Relaxed structures from a DFT study of the etch step *RuO2Cl + *Cl → RuO2Cl2(g) (the Ru is an adatom, and takes Cl from the terrace) on Ru(0001) with 1.0 Cl per nm² on its terrace

They can include metastable forms and reference structures, such as a clean host or a free molecule. Learned potentials proposed many of the starting structures, and made any amorphous part.

A slab (2 Cl, 2 O and 65 Ru atoms), relaxed in r2SCAN+rVV10 with the first 32 atoms held:
69
Lattice="10.788 0 0 -5.394 9.3427 0 0 0 22.5" pbc="T T F"
Ru 0 1.557 6
Ru 2.697 1.557 6
Ru 5.394 1.557 6
Ru 8.091 1.557 6
Ru -1.348 3.893 6
Ru 1.349 3.893 6
Ru 4.046 3.893 6
Ru 6.743 3.893 6
Ru -2.697 6.229 6
Ru 0 6.229 6
Ru 2.697 6.229 6
Ru 5.394 6.229 6
Ru -4.045 8.564 6
Ru -1.348 8.564 6
Ru 1.349 8.564 6
Ru 4.046 8.564 6
Ru 1.349 0.779 8.126
Ru 4.045 0.779 8.126
Ru 6.743 0.779 8.126
Ru 9.44 0.779 8.126
Ru 0 3.114 8.126
Ru 2.697 3.114 8.126
Ru 5.394 3.114 8.126
Ru 8.091 3.114 8.126
Ru -1.348 5.45 8.126
Ru 1.349 5.45 8.126
Ru 4.046 5.45 8.126
Ru 6.743 5.45 8.126
Ru -2.697 7.786 8.126
Ru 0 7.786 8.126
Ru 2.697 7.786 8.126
Ru 5.394 7.786 8.126
Ru 5.401 1.558 10.245
Ru 4.036 3.86 10.246
Ru -0.001 6.241 10.242
Ru 5.419 6.249 10.237
Ru -4.045 8.568 10.247
Ru 1.34 8.562 10.241
Ru 4.041 8.553 10.245
Ru 0.011 1.56 10.273
Ru 2.693 1.558 10.253
Ru 8.087 1.556 10.254
Ru -1.345 3.891 10.259
Ru 1.348 3.907 10.259
Ru 6.745 3.901 10.25
Ru -2.7 6.23 10.254
Ru 2.679 6.238 10.264
Ru -1.358 8.56 10.253
Ru 1.318 0.772 12.303
Ru 4.044 0.785 12.301
Ru 6.771 0.754 12.292
Ru 9.436 0.802 12.294
Ru -0.023 3.108 12.306
Ru 5.421 3.088 12.323
Ru 8.09 3.12 12.289
Ru 4.188 5.379 12.293
Ru -1.35 5.463 12.298
Ru 6.781 5.455 12.304
Ru -2.728 7.773 12.292
Ru 0.002 7.777 12.292
Ru 1.267 5.444 12.394
Ru 5.376 7.781 12.397
Ru 2.685 7.873 12.407
Ru 2.676 3.114 12.45
O 1.877 4.358 13.914
O 3.998 7.826 13.916
Ru 3.024 6.047 14.121
Cl 4.197 2.197 14.266
Cl 3.649 5.657 16.247

A slab (2 Cl, 2 O and 65 Ru atoms), relaxed in r2SCAN+rVV10 with the first 32 atoms held:
69
Lattice="10.788 0 0 -5.394 9.3427 0 0 0 22.5" pbc="T T F"
Ru 0 1.557 6
Ru 2.697 1.557 6
Ru 5.394 1.557 6
Ru 8.091 1.557 6
Ru -1.348 3.893 6
Ru 1.349 3.893 6
Ru 4.046 3.893 6
Ru 6.743 3.893 6
Ru -2.697 6.229 6
Ru 0 6.229 6
Ru 2.697 6.229 6
Ru 5.394 6.229 6
Ru -4.045 8.564 6
Ru -1.348 8.564 6
Ru 1.349 8.564 6
Ru 4.046 8.564 6
Ru 1.349 0.779 8.126
Ru 4.045 0.779 8.126
Ru 6.743 0.779 8.126
Ru 9.44 0.779 8.126
Ru 0 3.114 8.126
Ru 2.697 3.114 8.126
Ru 5.394 3.114 8.126
Ru 8.091 3.114 8.126
Ru -1.348 5.45 8.126
Ru 1.349 5.45 8.126
Ru 4.046 5.45 8.126
Ru 6.743 5.45 8.126
Ru -2.697 7.786 8.126
Ru 0 7.786 8.126
Ru 2.697 7.786 8.126
Ru 5.394 7.786 8.126
Ru 5.393 1.544 10.212
Ru 6.752 3.9 10.246
Ru 2.68 6.23 10.233
Ru 5.404 6.235 10.22
Ru 1.36 8.568 10.242
Ru -0.003 1.564 10.258
Ru 2.684 1.587 10.275
Ru 8.09 1.562 10.252
Ru -1.353 3.897 10.262
Ru 1.351 3.883 10.276
Ru 4.027 3.887 10.265
Ru -2.702 6.223 10.26
Ru -0.015 6.222 10.259
Ru -4.049 8.568 10.266
Ru -1.36 8.56 10.255
Ru 4.045 8.574 10.256
Ru 4.038 0.743 12.286
Ru 1.324 0.78 12.298
Ru 6.728 0.784 12.314
Ru 9.446 0.802 12.293
Ru 5.53 3.015 12.318
Ru -0.026 3.101 12.306
Ru 8.104 3.115 12.309
Ru -1.397 5.432 12.298
Ru 1.332 5.477 12.315
Ru 4.071 5.588 12.304
Ru -2.729 7.784 12.29
Ru -0.026 7.796 12.287
Ru 2.702 7.759 12.312
Ru 5.408 7.815 12.293
Ru 2.591 3.058 12.448
Ru 6.728 5.445 12.401
O 5.307 5.668 13.934
Ru 4.353 3.931 14.079
Cl 5.344 0.065 14.253
O 2.843 2.958 14.423
Cl 1.97 6.616 14.363

A slab (2 Cl, 2 O and 65 Ru atoms), relaxed in r2SCAN+rVV10 with the first 32 atoms held:
69
Lattice="10.788 0 0 -5.394 9.3427 0 0 0 22.5" pbc="T T F"
Ru 0 1.557 6
Ru 2.697 1.557 6
Ru 5.394 1.557 6
Ru 8.091 1.557 6
Ru -1.348 3.893 6
Ru 1.349 3.893 6
Ru 4.046 3.893 6
Ru 6.743 3.893 6
Ru -2.697 6.229 6
Ru 0 6.229 6
Ru 2.697 6.229 6
Ru 5.394 6.229 6
Ru -4.045 8.564 6
Ru -1.348 8.564 6
Ru 1.349 8.564 6
Ru 4.046 8.564 6
Ru 1.349 0.779 8.126
Ru 4.045 0.779 8.126
Ru 6.743 0.779 8.126
Ru 9.44 0.779 8.126
Ru 0 3.114 8.126
Ru 2.697 3.114 8.126
Ru 5.394 3.114 8.126
Ru 8.091 3.114 8.126
Ru -1.348 5.45 8.126
Ru 1.349 5.45 8.126
Ru 4.046 5.45 8.126
Ru 6.743 5.45 8.126
Ru -2.697 7.786 8.126
Ru 0 7.786 8.126
Ru 2.697 7.786 8.126
Ru 5.394 7.786 8.126
Ru 5.389 1.525 10.242
Ru 8.085 1.557 10.248
Ru 6.765 3.916 10.239
Ru -2.696 6.233 10.248
Ru 2.694 6.225 10.243
Ru 5.388 6.221 10.245
Ru 1.349 8.571 10.246
Ru -0.001 1.566 10.261
Ru 2.707 1.573 10.253
Ru -1.345 3.892 10.252
Ru 1.345 3.891 10.252
Ru 4.022 3.905 10.256
Ru -0.016 6.23 10.252
Ru -4.041 8.556 10.274
Ru -1.358 8.566 10.251
Ru 4.051 8.564 10.257
Ru 1.325 0.773 12.297
Ru 6.772 0.795 12.301
Ru 9.435 0.8 12.291
Ru 5.547 3.032 12.296
Ru -0.001 3.107 12.302
Ru 8.121 3.101 12.302
Ru -1.407 5.437 12.292
Ru 1.332 5.464 12.301
Ru -2.71 7.789 12.3
Ru -0.008 7.796 12.308
Ru 2.691 7.78 12.311
Ru 5.399 7.8 12.298
Ru 4.026 0.812 12.385
Ru 2.624 3.084 12.416
Ru 4.047 5.502 12.388
Ru 6.726 5.451 12.392
O 3.319 1.972 13.924
O 5.335 5.504 13.908
Ru 4.38 3.704 14.128
Cl 1.334 7.022 14.23
Cl 4.986 3.367 16.265

A molecule (2 Cl, 2 O and 1 Ru atoms), relaxed in r2SCAN+rVV10:
5
pbc="F F F"
Ru 0.035 -0.304 -0.127
O 0.132 -0.39 -1.789
O 0.09 -1.552 0.976
Cl 1.443 1.267 0.555
Cl -1.699 0.979 0.386

A slab (2 Cl, 2 O and 65 Ru atoms), relaxed in r2SCAN+rVV10 with the first 32 atoms held:
69
Lattice="10.788 0 0 -5.394 9.3427 0 0 0 22.5" pbc="T T F"
Ru 0 1.557 6
Ru 2.697 1.557 6
Ru 5.394 1.557 6
Ru 8.091 1.557 6
Ru -1.348 3.893 6
Ru 1.349 3.893 6
Ru 4.046 3.893 6
Ru 6.743 3.893 6
Ru -2.697 6.229 6
Ru 0 6.229 6
Ru 2.697 6.229 6
Ru 5.394 6.229 6
Ru -4.045 8.564 6
Ru -1.348 8.564 6
Ru 1.349 8.564 6
Ru 4.046 8.564 6
Ru 1.349 0.779 8.126
Ru 4.045 0.779 8.126
Ru 6.743 0.779 8.126
Ru 9.44 0.779 8.126
Ru 0 3.114 8.126
Ru 2.697 3.114 8.126
Ru 5.394 3.114 8.126
Ru 8.091 3.114 8.126
Ru -1.348 5.45 8.126
Ru 1.349 5.45 8.126
Ru 4.046 5.45 8.126
Ru 6.743 5.45 8.126
Ru -2.697 7.786 8.126
Ru 0 7.786 8.126
Ru 2.697 7.786 8.126
Ru 5.394 7.786 8.126
Ru 1.349 3.885 10.245
Ru 4.046 3.875 10.238
Ru -0.007 6.234 10.237
Ru 2.668 6.236 10.226
Ru 5.434 6.244 10.21
Ru 0.007 1.558 10.262
Ru 2.7 1.575 10.253
Ru 5.396 1.559 10.264
Ru 8.086 1.56 10.251
Ru -1.35 3.892 10.263
Ru 6.747 3.89 10.262
Ru -2.689 6.223 10.251
Ru -4.041 8.569 10.259
Ru -1.354 8.557 10.275
Ru 1.348 8.562 10.255
Ru 4.038 8.56 10.261
Ru 4.081 5.531 12.209
Ru 4.032 0.737 12.295
Ru 1.351 0.784 12.301
Ru 6.754 0.778 12.296
Ru 9.438 0.792 12.295
Ru -0.024 3.074 12.306
Ru 8.071 3.081 12.303
Ru -1.34 5.443 12.296
Ru -2.676 7.777 12.3
Ru -0.001 7.752 12.293
Ru 5.411 7.829 12.287
Ru 5.409 3.025 12.373
Ru 1.336 5.399 12.351
Ru 6.755 5.45 12.351
Ru 2.702 7.779 12.356
Ru 2.668 3.062 12.547
O 4.176 2.987 13.964
O 1.934 4.367 13.983
Ru 3.826 4.921 14.35
Cl 6.183 5.42 14.721
Cl 3.147 7.242 14.702

A slab (2 Cl, 2 O and 65 Ru atoms), relaxed in r2SCAN+rVV10 with the first 32 atoms held:
69
Lattice="10.788 0 0 -5.394 9.3427 0 0 0 22.5" pbc="T T F"
Ru 0 1.557 6
Ru 2.697 1.557 6
Ru 5.394 1.557 6
Ru 8.091 1.557 6
Ru -1.348 3.893 6
Ru 1.349 3.893 6
Ru 4.046 3.893 6
Ru 6.743 3.893 6
Ru -2.697 6.229 6
Ru 0 6.229 6
Ru 2.697 6.229 6
Ru 5.394 6.229 6
Ru -4.045 8.564 6
Ru -1.348 8.564 6
Ru 1.349 8.564 6
Ru 4.046 8.564 6
Ru 1.349 0.779 8.126
Ru 4.045 0.779 8.126
Ru 6.743 0.779 8.126
Ru 9.44 0.779 8.126
Ru 0 3.114 8.126
Ru 2.697 3.114 8.126
Ru 5.394 3.114 8.126
Ru 8.091 3.114 8.126
Ru -1.348 5.45 8.126
Ru 1.349 5.45 8.126
Ru 4.046 5.45 8.126
Ru 6.743 5.45 8.126
Ru -2.697 7.786 8.126
Ru 0 7.786 8.126
Ru 2.697 7.786 8.126
Ru 5.394 7.786 8.126
Ru 2.699 1.539 10.239
Ru 1.337 3.895 10.227
Ru 4.047 3.891 10.23
Ru 6.738 3.893 10.242
Ru 4.046 8.56 10.247
Ru -0.002 1.563 10.258
Ru 5.389 1.554 10.259
Ru 8.087 1.559 10.254
Ru -1.349 3.892 10.269
Ru -2.696 6.239 10.259
Ru 0.003 6.234 10.257
Ru 2.695 6.225 10.271
Ru 5.398 6.234 10.264
Ru -4.048 8.569 10.258
Ru -1.346 8.558 10.261
Ru 1.347 8.568 10.268
Ru 1.33 0.782 12.295
Ru 4.027 0.791 12.344
Ru 6.755 0.782 12.291
Ru 9.431 0.772 12.294
Ru -0.017 3.114 12.297
Ru 2.632 3.086 12.301
Ru 5.439 3.101 12.333
Ru 8.084 3.113 12.296
Ru -1.343 5.464 12.292
Ru 6.789 5.463 12.332
Ru 0.019 7.748 12.302
Ru -2.698 7.782 12.296
Ru 2.667 7.819 12.308
Ru 5.418 7.828 12.299
Ru 1.346 5.443 12.378
Ru 4.059 5.59 12.366
O 1.929 4.04 13.894
Ru 3.885 3.909 14.3
O 3.947 5.806 14.25
Cl 6.373 4.006 14.454
Cl 3.848 1.47 14.71

A slab (2 Cl, 2 O and 65 Ru atoms), relaxed in r2SCAN+rVV10 with the first 32 atoms held:
69
Lattice="10.788 0 0 -5.394 9.3427 0 0 0 22.5" pbc="T T F"
Ru 0 1.557 6
Ru 2.697 1.557 6
Ru 5.394 1.557 6
Ru 8.091 1.557 6
Ru -1.348 3.893 6
Ru 1.349 3.893 6
Ru 4.046 3.893 6
Ru 6.743 3.893 6
Ru -2.697 6.229 6
Ru 0 6.229 6
Ru 2.697 6.229 6
Ru 5.394 6.229 6
Ru -4.045 8.564 6
Ru -1.348 8.564 6
Ru 1.349 8.564 6
Ru 4.046 8.564 6
Ru 1.349 0.779 8.126
Ru 4.045 0.779 8.126
Ru 6.743 0.779 8.126
Ru 9.44 0.779 8.126
Ru 0 3.114 8.126
Ru 2.697 3.114 8.126
Ru 5.394 3.114 8.126
Ru 8.091 3.114 8.126
Ru -1.348 5.45 8.126
Ru 1.349 5.45 8.126
Ru 4.046 5.45 8.126
Ru 6.743 5.45 8.126
Ru -2.697 7.786 8.126
Ru 0 7.786 8.126
Ru 2.697 7.786 8.126
Ru 5.394 7.786 8.126
Ru 4.04 3.876 10.221
Ru -0.008 6.223 10.234
Ru 2.654 6.236 10.231
Ru 5.434 6.243 10.212
Ru 0.006 1.56 10.257
Ru 2.691 1.557 10.265
Ru 5.397 1.562 10.268
Ru 8.084 1.56 10.256
Ru -1.351 3.894 10.258
Ru 1.34 3.906 10.26
Ru 6.741 3.883 10.263
Ru -2.692 6.224 10.252
Ru -4.045 8.564 10.259
Ru -1.353 8.554 10.272
Ru 1.337 8.562 10.256
Ru 4.042 8.563 10.255
Ru 4.074 5.479 12.174
Ru 4.047 0.715 12.297
Ru 1.344 0.774 12.299
Ru 6.744 0.78 12.297
Ru 9.441 0.816 12.292
Ru 0 3.092 12.308
Ru 8.08 3.086 12.303
Ru -1.322 5.438 12.304
Ru 6.753 5.434 12.34
Ru -2.678 7.774 12.298
Ru -0.02 7.76 12.296
Ru 2.712 7.836 12.325
Ru 5.363 7.817 12.326
Ru 2.694 3.027 12.381
Ru 5.382 3.05 12.379
Ru 1.337 5.44 12.484
O 3.956 3.085 13.951
O 1.916 5.236 14.269
Ru 3.793 4.991 14.373
Cl 3.949 7.541 14.463
Cl 6.252 5.102 14.697
